Relaxed point defects in NiPt2P6 (Pbca)

Each is one defect in a periodic cell, named by the atoms that it adds and removes. Nearby atoms may have rearranged, and its site needn't be the most stable one. Unless it was free, the lattice is the bulk crystal's, which may come from another functional.

One Ni vacancy (Ni31P192Pt64, charge -2), loosely relaxed in r2SCAN:
287
Lattice="0 0 11.3389 0 -11.2965 5.6695 33.8048 0 0" pbc="T T T"
P 33.181 -0.727 1.017
P 21.686 -0.615 1.127
P 27.454 -0.612 1.127
Pt 6.988 -0.006 1.079
Pt 12.762 0.001 1.078
Pt 26.8 -2.816 1.75
P 4.7 -0.615 1.675
P 10.52 -0.621 1.701
P 0.795 -3.524 1.804
Pt 21.042 -2.818 1.754
Ni 32.441 -2.84 1.775
P 16.122 -0.691 1.777
Ni 18.279 -0.01 1.776
P 18.805 -2.168 2.415
P 24.562 -2.201 2.374
P 30.346 -2.212 2.365
P 1.899 -6.298 3.258
P 7.64 -6.273 3.299
P 13.412 -6.255 3.303
P 14.999 -3.481 3.253
P 3.473 -3.436 3.306
P 9.247 -3.448 3.293
P 1.89 -0.719 3.292
P 7.63 -0.622 3.292
P 13.411 -0.606 3.302
Pt 4.134 -5.655 3.911
Pt 9.882 -5.655 3.918
Ni 15.525 -5.639 3.894
P 17.681 -4.958 3.893
Pt 7.015 -2.833 3.921
Pt 12.764 -2.831 3.913
P 33.046 -2.123 3.886
Pt 4.12 -0.01 3.915
Pt 9.882 -0.007 3.913
P 21.685 -7.854 3.964
P 27.444 -7.848 3.962
P 23.279 -5.027 3.965
P 29.035 -5.025 3.967
Ni 1.379 -2.835 3.955
P 21.686 -2.205 3.964
P 27.448 -2.198 3.961
P 4.759 -7.864 4.542
P 10.519 -7.86 4.54
P 6.364 -5.035 4.543
P 12.118 -5.034 4.54
P 4.769 -2.211 4.536
P 10.524 -2.211 4.538
Ni 18.279 -8.459 4.612
Pt 23.919 -8.468 4.588
Pt 29.678 -8.468 4.589
P 16.118 -7.789 4.621
Pt 21.038 -5.649 4.587
Pt 26.795 -5.641 4.584
Ni 32.427 -5.632 4.612
P 0.781 -4.966 4.636
Ni 18.28 -2.811 4.611
Pt 23.921 -2.818 4.587
Pt 29.68 -2.817 4.587
P 16.12 -2.141 4.62
Pt 21.039 -0.002 4.588
P 20.392 -9.073 5.199
P 26.164 -9.08 5.203
P 31.915 -9.118 5.24
P 18.806 -6.305 5.24
P 24.56 -6.259 5.207
P 30.323 -6.244 5.204
P 31.913 -3.47 5.232
P 20.393 -3.424 5.199
P 26.165 -3.429 5.204
P 18.807 -0.656 5.241
P 24.564 -0.609 5.208
P 30.338 -0.594 5.197
P 3.363 -10.738 6.045
P 9.234 -10.69 6.13
P 14.996 -10.641 6.098
P 7.626 -7.874 6.137
P 13.409 -7.874 6.138
P 1.861 -7.8 6.138
P 3.473 -5.053 6.135
P 9.241 -5.04 6.132
P 14.996 -4.993 6.098
P 1.9 -2.164 6.117
P 7.642 -2.219 6.135
P 13.412 -2.225 6.138
P 17.683 -9.157 6.718
Pt 4.087 -8.491 6.74
Ni 15.523 -8.487 6.727
P 33.014 -6.314 6.72
Ni 1.368 -5.651 6.742
Pt 12.763 -5.649 6.749
P 17.684 -3.508 6.718
Pt 4.135 -2.829 6.747
Ni 15.525 -2.838 6.727
P 33.035 -0.676 6.713
Ni 1.375 -0.01 6.749
Pt 7.015 -0.007 6.749
Pt 12.765 0 6.748
P 23.279 -9.087 6.8
P 29.039 -9.081 6.801
Pt 9.877 -8.482 6.752
P 21.684 -6.263 6.796
P 27.438 -6.262 6.796
Pt 7.005 -5.66 6.753
P 23.281 -3.438 6.799
P 29.039 -3.428 6.798
Pt 9.885 -2.83 6.75
P 21.686 -0.615 6.797
P 27.448 -0.612 6.795
Pt 23.922 -11.292 7.422
Pt 29.697 -11.289 7.42
P 6.332 -9.106 7.372
P 12.115 -9.092 7.372
Pt 21.038 -8.465 7.423
Pt 26.793 -8.466 7.418
Ni 32.413 -8.436 7.437
P 4.761 -6.282 7.369
P 10.521 -6.272 7.373
P 16.121 -6.339 7.446
Ni 18.278 -5.658 7.445
Pt 23.919 -5.643 7.422
Pt 29.663 -5.632 7.428
P 6.364 -3.452 7.378
P 12.119 -3.445 7.373
Pt 21.041 -2.818 7.424
Pt 26.798 -2.815 7.419
Ni 32.433 -2.82 7.444
P 16.122 -0.691 7.446
P 4.78 -0.625 7.36
P 10.525 -0.621 7.371
Ni 18.28 -0.01 7.445
P 0.732 -9.113 7.503
P 0.779 -3.512 7.46
P 20.392 -10.691 8.034
P 26.169 -10.675 8.038
P 31.976 -10.656 8.035
P 30.316 -7.85 8.038
P 24.557 -7.849 8.045
P 20.391 -5.042 8.034
P 26.162 -5.023 8.04
P 24.56 -2.2 8.044
P 30.333 -2.206 8.036
P 18.803 -7.816 8.085
P 31.903 -4.975 8.085
P 18.805 -2.168 8.085
P 14.998 -9.129 8.923
P 1.892 -6.293 8.946
P 14.999 -3.481 8.923
P 3.45 -9.091 8.971
P 9.241 -9.099 8.963
P 7.638 -6.273 8.967
P 13.412 -6.255 8.972
P 3.477 -3.435 8.974
P 9.246 -3.449 8.964
P 1.897 -0.646 8.953
P 7.64 -0.624 8.967
P 13.411 -0.606 8.972
P 33.039 -7.776 9.543
Ni 15.525 -11.287 9.562
P 23.281 -10.676 9.636
P 29.048 -10.674 9.628
P 17.681 -10.606 9.562
Pt 7.006 -8.482 9.585
Pt 12.76 -8.479 9.582
Ni 1.374 -8.429 9.609
P 21.684 -7.853 9.633
P 27.441 -7.847 9.631
Pt 4.133 -5.661 9.583
Pt 9.883 -5.655 9.586
Ni 15.525 -5.639 9.563
P 17.681 -4.958 9.562
P 23.279 -5.027 9.635
P 29.035 -5.021 9.639
Ni 1.377 -2.819 9.58
Pt 7.011 -2.835 9.59
Pt 12.764 -2.831 9.583
P 21.686 -2.205 9.633
P 27.45 -2.198 9.632
P 33.045 -2.118 9.563
Pt 4.142 -0.015 9.563
Pt 9.882 -0.007 9.585
P 6.36 -10.683 10.208
P 12.118 -10.682 10.209
P 4.763 -7.871 10.2
P 10.52 -7.86 10.207
P 6.364 -5.036 10.213
P 12.118 -5.033 10.21
P 4.768 -2.216 10.212
P 10.523 -2.211 10.208
Pt 26.802 -11.29 10.251
Ni 32.446 -11.28 10.268
P 0.806 -10.631 10.285
Ni 18.279 -8.46 10.281
Pt 23.918 -8.468 10.258
Pt 29.671 -8.466 10.257
P 16.118 -7.789 10.29
Pt 21.038 -5.649 10.257
Pt 26.795 -5.64 10.255
Ni 32.433 -5.619 10.281
P 0.792 -4.939 10.321
Ni 18.28 -2.811 10.281
Pt 23.921 -2.818 10.257
Pt 29.686 -2.814 10.259
P 16.119 -2.141 10.289
Pt 21.039 -0.002 10.257
P 20.392 -9.073 10.869
P 26.163 -9.08 10.873
P 31.912 -9.128 10.887
P 18.806 -6.305 10.909
P 24.56 -6.258 10.877
P 30.329 -6.244 10.872
P 31.922 -3.46 10.914
P 20.393 -3.424 10.869
P 26.167 -3.429 10.873
P 18.807 -0.656 10.91
P 24.564 -0.609 10.877
P 30.36 -0.59 10.876
P 3.479 -10.702 11.805
P 9.246 -10.687 11.797
P 14.997 -10.641 11.767
P 7.641 -7.867 11.8
P 13.411 -7.874 11.807
P 1.901 -7.809 11.794
P 3.481 -5.056 11.809
P 9.246 -5.037 11.801
P 14.997 -4.992 11.768
P 7.635 -2.217 11.806
P 13.411 -2.225 11.807
P 1.904 -2.146 11.805
P 17.684 -9.157 12.388
Pt 4.133 -8.479 12.417
Pt 9.885 -8.479 12.419
Ni 15.524 -8.486 12.396
P 33.028 -6.328 12.386
Ni 1.382 -5.663 12.417
Pt 7.014 -5.655 12.423
Pt 12.764 -5.649 12.418
P 17.685 -3.508 12.387
Pt 4.128 -2.846 12.421
Pt 9.885 -2.828 12.419
Ni 15.525 -2.838 12.396
P 23.279 -9.087 12.47
P 29.037 -9.083 12.467
P 21.685 -6.263 12.466
P 27.442 -6.262 12.465
P 23.283 -3.438 12.468
P 29.044 -3.431 12.47
P 6.364 -9.1 13.042
P 12.119 -9.092 13.043
P 4.775 -6.274 13.04
P 10.524 -6.27 13.043
P 12.119 -3.444 13.042
Pt 23.921 -11.292 13.092
Pt 29.681 -11.285 13.095
P 0.774 -9.168 13.122
Pt 21.038 -8.465 13.093
Pt 26.795 -8.465 13.089
Ni 32.431 -8.474 13.098
P 16.122 -6.339 13.115
Ni 18.279 -5.658 13.114
Pt 23.92 -5.643 13.091
Pt 29.674 -5.64 13.096
P 6.365 -3.451 13.051
P 20.392 -10.691 13.704
P 26.167 -10.674 13.71
P 31.925 -10.621 13.74
P 30.328 -7.861 13.704
P 24.558 -7.849 13.714
P 20.391 -5.042 13.703
P 26.165 -5.024 13.709
P 18.803 -7.816 13.755
P 31.913 -4.992 13.757
P 3.482 -9.082 14.631
P 9.243 -9.097 14.632
P 14.998 -9.129 14.593
Ni 15.525 -11.287 15.232
P 17.681 -10.606 15.231
Ni 1.371 -8.44 15.217
P 33.026 -7.769 15.219
P 23.281 -10.676 15.306
P 29.049 -10.677 15.309
Pt 7.006 -8.482 15.258
Pt 12.761 -8.479 15.252
Pt 26.803 -11.29 15.924
Ni 32.473 -11.256 15.948
P 6.358 -10.684 15.876
P 12.117 -10.681 15.879
P 0.826 -10.523 15.952

One Ni vacancy (Ni31P192Pt64, charge -1, atomic moments summing to 0.7 μB), loosely relaxed in r2SCAN:
287
Lattice="0 0 11.3389 0 -11.2965 5.6695 33.8048 0 0" pbc="T T T"
P 33.144 -0.755 1.033
P 21.689 -0.615 1.131
P 27.453 -0.612 1.135
Pt 6.989 -0.003 1.071
Pt 12.761 -0.001 1.074
P 4.705 -0.606 1.675
P 10.52 -0.621 1.698
P 0.785 -3.536 1.813
Pt 21.044 -2.817 1.758
Pt 26.799 -2.815 1.757
Ni 32.434 -2.847 1.787
P 16.122 -0.69 1.773
Ni 18.281 -0.008 1.779
P 18.808 -2.168 2.418
P 24.561 -2.199 2.378
P 30.337 -2.217 2.373
P 14.997 -3.482 3.25
P 1.9 -6.296 3.256
P 7.64 -6.271 3.291
P 13.41 -6.256 3.299
P 3.473 -3.434 3.307
P 9.245 -3.448 3.29
P 1.898 -0.729 3.292
P 7.632 -0.621 3.284
P 13.409 -0.607 3.297
Pt 4.133 -5.654 3.909
Pt 9.881 -5.655 3.914
Ni 15.524 -5.642 3.89
P 17.682 -4.96 3.896
Pt 7.01 -2.831 3.913
Pt 12.762 -2.832 3.908
P 33.044 -2.128 3.9
Pt 4.121 -0.011 3.915
Pt 9.881 -0.008 3.91
P 21.687 -7.852 3.967
P 27.442 -7.848 3.969
P 23.28 -5.026 3.967
P 29.032 -5.026 3.971
Ni 1.377 -2.841 3.958
P 21.688 -2.204 3.967
P 27.445 -2.198 3.969
P 4.765 -7.859 4.537
P 10.52 -7.86 4.537
P 6.365 -5.033 4.537
P 12.116 -5.034 4.536
P 4.77 -2.209 4.535
P 10.523 -2.211 4.535
Ni 18.28 -8.46 4.616
Pt 23.92 -8.468 4.591
Pt 29.678 -8.469 4.594
P 16.117 -7.792 4.615
Pt 21.04 -5.648 4.591
Pt 26.795 -5.641 4.591
Ni 32.425 -5.637 4.618
P 0.78 -4.97 4.638
Ni 18.281 -2.811 4.615
Pt 23.922 -2.818 4.59
Pt 29.678 -2.82 4.594
P 16.118 -2.143 4.614
Pt 21.042 0 4.592
P 20.396 -9.072 5.203
P 26.163 -9.081 5.211
P 31.911 -9.119 5.244
P 18.81 -6.303 5.243
P 24.559 -6.258 5.21
P 30.32 -6.245 5.209
P 31.909 -3.475 5.239
P 20.396 -3.423 5.203
P 26.163 -3.429 5.211
P 18.81 -0.655 5.243
P 24.563 -0.609 5.211
P 30.334 -0.596 5.203
P 3.402 -10.714 6.04
P 9.237 -10.689 6.127
P 14.994 -10.644 6.094
P 7.63 -7.87 6.129
P 13.408 -7.875 6.133
P 1.863 -7.799 6.13
P 3.475 -5.051 6.133
P 9.243 -5.039 6.128
P 14.994 -4.995 6.094
P 1.901 -2.168 6.118
P 7.643 -2.217 6.126
P 13.41 -2.226 6.133
P 17.686 -9.155 6.723
Pt 4.093 -8.481 6.737
Pt 9.877 -8.48 6.748
Ni 15.524 -8.487 6.722
P 33.013 -6.317 6.727
Ni 1.369 -5.654 6.741
Pt 7.006 -5.658 6.747
Pt 12.762 -5.651 6.745
P 17.687 -3.506 6.722
Pt 4.135 -2.828 6.746
Pt 9.884 -2.829 6.747
Ni 15.525 -2.839 6.721
P 33.036 -0.678 6.717
Ni 1.377 -0.011 6.74
Pt 7.017 -0.006 6.741
Pt 12.764 -0.002 6.743
P 23.28 -9.085 6.802
P 29.036 -9.083 6.806
P 21.687 -6.263 6.799
P 27.436 -6.261 6.802
P 23.282 -3.436 6.801
P 29.036 -3.43 6.803
P 21.689 -0.614 6.8
P 27.447 -0.611 6.801
Pt 23.924 -11.29 7.424
Pt 29.697 -11.29 7.427
P 6.337 -9.101 7.365
P 12.114 -9.094 7.368
Pt 21.04 -8.465 7.427
Pt 26.794 -8.466 7.425
Ni 32.414 -8.444 7.445
P 4.765 -6.275 7.368
P 10.521 -6.272 7.37
P 16.121 -6.338 7.442
Ni 18.279 -5.656 7.448
Pt 23.92 -5.641 7.424
Pt 29.663 -5.634 7.432
P 6.365 -3.45 7.371
P 12.118 -3.446 7.369
Pt 21.044 -2.817 7.427
Pt 26.799 -2.814 7.426
P 16.122 -0.69 7.442
P 4.785 -0.624 7.353
P 10.525 -0.622 7.368
Ni 18.281 -0.008 7.448
P 0.73 -9.121 7.482
P 0.777 -3.514 7.46
Ni 32.432 -2.823 7.45
P 20.396 -10.69 8.038
P 26.167 -10.674 8.045
P 31.969 -10.66 8.05
P 30.314 -7.853 8.042
P 24.557 -7.847 8.048
P 20.394 -5.041 8.037
P 26.161 -5.022 8.047
P 24.56 -2.199 8.047
P 30.33 -2.208 8.042
P 18.807 -7.816 8.088
P 31.9 -4.978 8.091
P 18.808 -2.168 8.088
P 14.995 -9.13 8.919
P 1.894 -6.295 8.942
P 14.997 -3.482 8.919
P 1.909 -0.65 8.942
P 3.456 -9.091 8.965
P 9.242 -9.099 8.959
P 7.639 -6.272 8.96
P 13.409 -6.256 8.968
P 3.478 -3.432 8.974
P 9.247 -3.449 8.96
P 7.644 -0.625 8.957
P 13.409 -0.607 8.968
Ni 15.524 -11.289 9.559
P 23.282 -10.675 9.638
P 29.044 -10.675 9.634
P 17.683 -10.608 9.565
Pt 7.007 -8.48 9.579
Pt 12.759 -8.48 9.577
Ni 1.373 -8.439 9.593
P 21.686 -7.851 9.636
P 27.439 -7.847 9.638
P 33.037 -7.78 9.551
Pt 4.132 -5.659 9.581
Pt 9.881 -5.655 9.583
Ni 15.524 -5.642 9.559
P 17.682 -4.96 9.566
P 23.279 -5.025 9.637
P 29.033 -5.021 9.643
Ni 1.374 -2.814 9.579
Pt 7.01 -2.833 9.583
Pt 12.762 -2.832 9.578
P 21.688 -2.204 9.637
P 27.45 -2.198 9.64
P 33.043 -2.123 9.566
Pt 4.15 -0.011 9.554
Pt 9.881 -0.007 9.582
P 6.362 -10.681 10.201
P 12.116 -10.683 10.205
P 4.766 -7.868 10.195
P 10.521 -7.86 10.204
P 6.365 -5.034 10.207
P 12.116 -5.034 10.206
P 4.769 -2.213 10.211
P 10.523 -2.211 10.205
Pt 26.801 -11.289 10.258
Ni 32.443 -11.284 10.275
P 0.803 -10.638 10.271
Ni 18.28 -8.46 10.285
Pt 23.919 -8.467 10.26
Pt 29.671 -8.468 10.261
P 16.117 -7.792 10.284
Pt 21.04 -5.647 10.26
Pt 26.795 -5.639 10.261
Ni 32.432 -5.623 10.286
P 0.79 -4.944 10.316
Ni 18.281 -2.811 10.285
Pt 23.923 -2.818 10.259
Pt 29.687 -2.816 10.266
P 16.118 -2.144 10.284
Pt 21.042 -0.001 10.261
P 20.395 -9.072 10.872
P 26.162 -9.079 10.88
P 31.909 -9.13 10.894
P 18.809 -6.303 10.913
P 24.559 -6.258 10.879
P 30.325 -6.245 10.876
P 31.919 -3.465 10.917
P 20.396 -3.423 10.873
P 26.166 -3.429 10.88
P 18.81 -0.655 10.913
P 24.565 -0.609 10.88
P 30.361 -0.593 10.885
P 3.483 -10.699 11.802
P 9.248 -10.686 11.793
P 14.995 -10.643 11.763
P 7.643 -7.864 11.793
P 13.41 -7.874 11.802
P 1.904 -7.809 11.784
P 3.479 -5.048 11.807
P 9.245 -5.037 11.797
P 14.994 -4.995 11.764
P 7.634 -2.214 11.798
P 13.409 -2.226 11.803
P 1.874 -2.143 11.824
P 17.687 -9.155 12.392
Pt 4.135 -8.475 12.41
Pt 9.885 -8.477 12.415
Ni 15.525 -8.487 12.391
P 33.026 -6.33 12.391
Ni 1.38 -5.665 12.413
Pt 7.011 -5.652 12.417
Pt 12.762 -5.65 12.414
P 17.687 -3.506 12.392
Pt 4.117 -2.828 12.422
Pt 9.881 -2.828 12.417
Ni 15.525 -2.838 12.391
P 23.281 -9.085 12.472
P 29.034 -9.084 12.471
P 21.687 -6.262 12.469
P 27.439 -6.261 12.471
P 23.283 -3.436 12.471
P 29.039 -3.435 12.474
P 6.367 -9.098 13.034
P 12.118 -9.094 13.038
P 4.775 -6.268 13.036
P 10.524 -6.269 13.04
P 6.359 -3.447 13.041
P 12.116 -3.445 13.038
Pt 23.924 -11.289 13.094
Pt 29.682 -11.285 13.102
P 0.772 -9.166 13.106
Pt 21.041 -8.464 13.096
Pt 26.795 -8.465 13.095
Ni 32.43 -8.473 13.103
P 16.122 -6.338 13.111
Ni 18.28 -5.656 13.118
Pt 23.921 -5.641 13.093
Pt 29.672 -5.641 13.1
P 20.396 -10.689 13.708
P 26.168 -10.673 13.718
P 31.928 -10.619 13.744
P 30.325 -7.862 13.709
P 24.558 -7.847 13.717
P 20.394 -5.041 13.707
P 26.163 -5.023 13.716
P 18.807 -7.816 13.757
P 31.907 -4.997 13.764
P 3.49 -9.076 14.624
P 9.245 -9.097 14.628
P 14.996 -9.13 14.589
Ni 15.524 -11.29 15.228
P 17.683 -10.608 15.234
Pt 12.76 -8.479 15.247
Ni 1.375 -8.439 15.209
P 33.025 -7.769 15.224
P 23.282 -10.675 15.308
P 29.052 -10.676 15.315
Pt 7.008 -8.479 15.25
Pt 26.807 -11.29 15.932
P 6.366 -10.682 15.867
P 12.116 -10.682 15.874
P 0.824 -10.516 15.895
Ni 32.485 -11.258 15.959

One Ni vacancy (Ni31P192Pt64, charge +1, atomic moments summing to 0.7 μB), loosely relaxed in r2SCAN:
287
Lattice="0 0 11.3389 0 -11.2965 5.6695 33.8048 0 0" pbc="T T T"
P 33.061 -0.782 1.059
P 21.685 -0.617 1.144
P 27.44 -0.617 1.155
P 4.731 -0.601 1.66
P 10.529 -0.618 1.687
P 0.772 -3.549 1.793
Ni 32.426 -2.857 1.805
Pt 21.042 -2.819 1.771
Pt 26.797 -2.82 1.776
P 16.124 -0.689 1.767
Ni 18.281 -0.008 1.784
Pt 29.688 0 1.78
P 18.806 -2.168 2.425
P 24.553 -2.204 2.392
P 30.318 -2.228 2.394
P 1.906 -6.291 3.24
P 14.999 -3.479 3.244
P 7.648 -6.268 3.271
P 13.414 -6.253 3.286
P 3.482 -3.428 3.292
P 9.254 -3.443 3.276
P 7.642 -0.619 3.263
P 13.414 -0.604 3.285
P 1.913 -0.741 3.354
P 33.021 -7.771 3.901
Pt 9.883 -5.65 3.9
Pt 4.137 -5.648 3.89
Ni 15.525 -5.638 3.885
P 17.683 -4.958 3.901
Ni 1.367 -2.847 3.935
Pt 7.012 -2.826 3.894
Pt 12.764 -2.828 3.896
P 33.027 -2.144 3.935
Pt 4.132 -0.004 3.89
Pt 9.883 -0.002 3.897
P 21.683 -7.854 3.979
P 27.435 -7.854 3.989
P 23.274 -5.029 3.98
P 29.024 -5.032 3.987
P 21.684 -2.206 3.981
P 27.435 -2.206 3.99
P 10.528 -7.852 4.523
P 4.775 -7.848 4.514
P 6.374 -5.03 4.518
P 12.122 -5.03 4.524
P 4.781 -2.204 4.519
P 10.53 -2.204 4.523
Ni 18.279 -8.46 4.621
Pt 23.919 -8.472 4.604
Pt 29.676 -8.475 4.611
P 16.119 -7.788 4.61
Pt 21.037 -5.65 4.603
Pt 26.793 -5.646 4.611
Ni 32.425 -5.641 4.636
P 0.777 -4.973 4.621
Ni 18.28 -2.811 4.621
Pt 23.919 -2.824 4.604
Pt 29.673 -2.827 4.615
P 16.119 -2.139 4.609
Pt 21.039 -0.002 4.604
P 20.392 -9.075 5.215
P 26.156 -9.088 5.23
P 24.552 -6.262 5.224
P 30.312 -6.251 5.227
P 20.392 -3.426 5.216
P 26.154 -3.438 5.232
P 24.555 -0.613 5.226
P 30.32 -0.601 5.224
P 31.906 -9.12 5.259
P 18.807 -6.304 5.25
P 31.897 -3.49 5.262
P 18.808 -0.656 5.25
P 3.454 -10.7 6.034
P 9.251 -10.684 6.112
P 14.998 -10.64 6.088
P 7.643 -7.858 6.109
P 13.413 -7.869 6.12
P 1.874 -7.799 6.109
P 3.484 -5.049 6.117
P 9.252 -5.034 6.114
P 14.997 -4.991 6.088
P 1.905 -2.173 6.109
P 7.653 -2.21 6.106
P 13.415 -2.221 6.121
Pt 7.001 -11.293 6.721
Pt 12.765 -11.293 6.731
P 17.687 -9.156 6.728
Pt 4.106 -8.474 6.713
Pt 9.881 -8.474 6.733
Ni 15.525 -8.485 6.717
P 33.01 -6.327 6.748
Ni 1.37 -5.657 6.723
Pt 7.01 -5.65 6.729
Pt 12.764 -5.646 6.732
P 17.687 -3.507 6.728
Pt 4.137 -2.822 6.727
Pt 9.886 -2.824 6.733
Ni 15.526 -2.836 6.717
P 33.035 -0.686 6.74
Ni 1.378 -0.014 6.713
Pt 7.019 0.001 6.722
P 23.274 -9.09 6.815
P 29.027 -9.092 6.821
P 21.683 -6.265 6.812
P 27.429 -6.266 6.822
P 23.276 -3.441 6.815
P 29.026 -3.439 6.822
P 21.685 -0.617 6.813
P 27.439 -0.616 6.821
P 6.354 -9.089 7.345
P 4.775 -6.27 7.35
P 4.794 -0.619 7.334
Pt 23.922 -11.293 7.438
P 0.736 -9.133 7.446
P 12.12 -9.088 7.355
Pt 21.038 -8.466 7.439
Pt 26.791 -8.471 7.443
P 10.529 -6.268 7.357
P 16.122 -6.337 7.437
Pt 23.919 -5.644 7.438
Pt 29.663 -5.639 7.449
P 0.772 -3.523 7.436
P 6.373 -3.442 7.352
P 12.122 -3.441 7.356
Pt 21.042 -2.818 7.441
Pt 26.797 -2.82 7.446
P 16.123 -0.689 7.436
P 10.532 -0.618 7.355
Ni 32.415 -8.462 7.463
Ni 18.279 -5.656 7.453
Ni 32.432 -2.833 7.471
Ni 18.281 -0.008 7.454
P 20.393 -10.69 8.051
P 26.158 -10.676 8.066
P 31.948 -10.658 8.081
P 24.551 -7.852 8.061
P 30.306 -7.863 8.059
P 18.805 -7.815 8.094
P 20.391 -5.042 8.05
P 26.154 -5.025 8.067
P 31.893 -4.986 8.108
P 18.806 -2.168 8.095
P 24.554 -2.204 8.061
P 30.32 -2.218 8.062
P 3.471 -9.077 8.943
P 9.252 -9.091 8.946
P 14.999 -9.127 8.913
P 1.902 -6.299 8.922
P 7.647 -6.269 8.942
P 15 -3.479 8.913
P 9.255 -3.443 8.946
P 1.919 -0.653 8.915
P 7.654 -0.623 8.935
P 13.414 -6.253 8.955
P 3.486 -3.426 8.958
P 13.414 -0.604 8.955
Pt 4.155 -0.002 9.533
Ni 15.526 -11.286 9.553
P 17.683 -10.606 9.57
Pt 7.009 -8.475 9.562
Pt 12.763 -8.475 9.566
Ni 1.373 -8.442 9.561
P 21.683 -7.854 9.649
P 33.031 -7.786 9.57
Pt 4.135 -5.652 9.562
Pt 9.884 -5.65 9.569
Ni 15.525 -5.638 9.554
P 17.683 -4.958 9.57
P 23.273 -5.028 9.65
Ni 1.373 -2.802 9.56
Pt 7.013 -2.827 9.564
Pt 12.764 -2.827 9.566
P 33.04 -2.132 9.585
Pt 9.885 -0.003 9.567
P 23.276 -10.678 9.651
P 29.032 -10.678 9.654
P 27.43 -7.853 9.657
P 29.024 -5.027 9.658
P 21.685 -2.207 9.65
P 27.443 -2.206 9.66
P 6.376 -10.676 10.184
P 12.122 -10.678 10.192
P 0.782 -10.617 10.247
P 4.775 -7.856 10.177
P 10.53 -7.852 10.191
P 6.373 -5.03 10.188
P 12.122 -5.03 10.193
P 4.776 -2.203 10.191
P 10.531 -2.204 10.193
Pt 26.797 -11.295 10.278
Ni 32.435 -11.288 10.297
Ni 18.279 -8.459 10.29
Pt 23.917 -8.471 10.274
Pt 29.667 -8.474 10.278
P 16.119 -7.788 10.28
Pt 21.037 -5.65 10.273
Pt 26.792 -5.644 10.28
Ni 32.43 -5.631 10.3
P 0.787 -4.952 10.286
Ni 18.28 -2.81 10.29
Pt 23.922 -2.823 10.273
Pt 29.686 -2.825 10.284
P 16.119 -2.139 10.279
Pt 21.04 -0.003 10.274
Pt 26.806 0 10.282
P 20.392 -9.075 10.884
P 26.153 -9.087 10.899
P 31.899 -9.129 10.915
P 18.807 -6.304 10.92
P 24.552 -6.261 10.894
P 30.314 -6.251 10.892
P 31.911 -3.478 10.926
P 20.392 -3.426 10.885
P 26.158 -3.436 10.9
P 18.808 -0.655 10.919
P 24.558 -0.612 10.894
P 30.351 -0.601 10.903
P 3.493 -10.692 11.784
P 9.257 -10.681 11.78
P 14.999 -10.64 11.757
P 7.654 -7.854 11.775
P 13.415 -7.869 11.79
P 1.909 -7.804 11.76
P 3.482 -5.041 11.787
P 9.253 -5.032 11.783
P 14.998 -4.991 11.757
P 7.645 -2.205 11.776
P 13.414 -2.22 11.791
P 1.857 -2.142 11.827
Pt 12.766 -11.293 12.401
P 17.687 -9.155 12.398
Pt 4.139 -8.464 12.388
Pt 9.888 -8.471 12.401
Ni 15.526 -8.484 12.386
P 33.021 -6.338 12.407
Ni 1.377 -5.662 12.394
Pt 7.013 -5.645 12.398
Pt 12.765 -5.645 12.402
P 17.687 -3.507 12.397
Pt 4.116 -2.812 12.404
Pt 9.884 -2.823 12.403
Ni 15.526 -2.836 12.386
P 23.274 -9.091 12.485
P 29.025 -9.091 12.488
P 21.683 -6.265 12.481
P 27.43 -6.266 12.491
P 23.277 -3.441 12.483
P 29.029 -3.445 12.49
P 6.376 -9.088 13.015
P 12.124 -9.088 13.026
P 4.78 -6.259 13.017
P 10.531 -6.265 13.027
P 6.366 -3.437 13.019
P 12.121 -3.441 13.025
Pt 23.923 -11.293 13.109
Pt 29.681 -11.29 13.124
P 0.771 -9.161 13.073
Pt 21.039 -8.466 13.108
Pt 26.792 -8.47 13.113
Ni 32.428 -8.474 13.124
P 16.122 -6.337 13.107
Ni 18.279 -5.656 13.123
Pt 23.92 -5.644 13.107
Pt 29.668 -5.647 13.116
P 20.393 -10.69 13.721
P 26.163 -10.676 13.738
P 24.551 -7.852 13.731
P 30.313 -7.867 13.726
P 20.392 -5.042 13.719
P 26.155 -5.027 13.736
P 31.926 -10.621 13.757
P 18.806 -7.815 13.764
P 31.899 -5.008 13.779
P 3.5 -9.065 14.601
P 9.255 -9.091 14.613
P 15 -9.126 14.582
Ni 15.525 -11.286 15.223
P 17.683 -10.606 15.24
Pt 7.014 -8.475 15.233
Pt 12.763 -8.475 15.235
Ni 1.375 -8.438 15.183
P 23.277 -10.678 15.321
P 29.046 -10.679 15.333
P 6.38 -10.677 15.847
P 0.814 -10.507 15.815
P 12.122 -10.678 15.862
Ni 32.503 -11.265 15.979
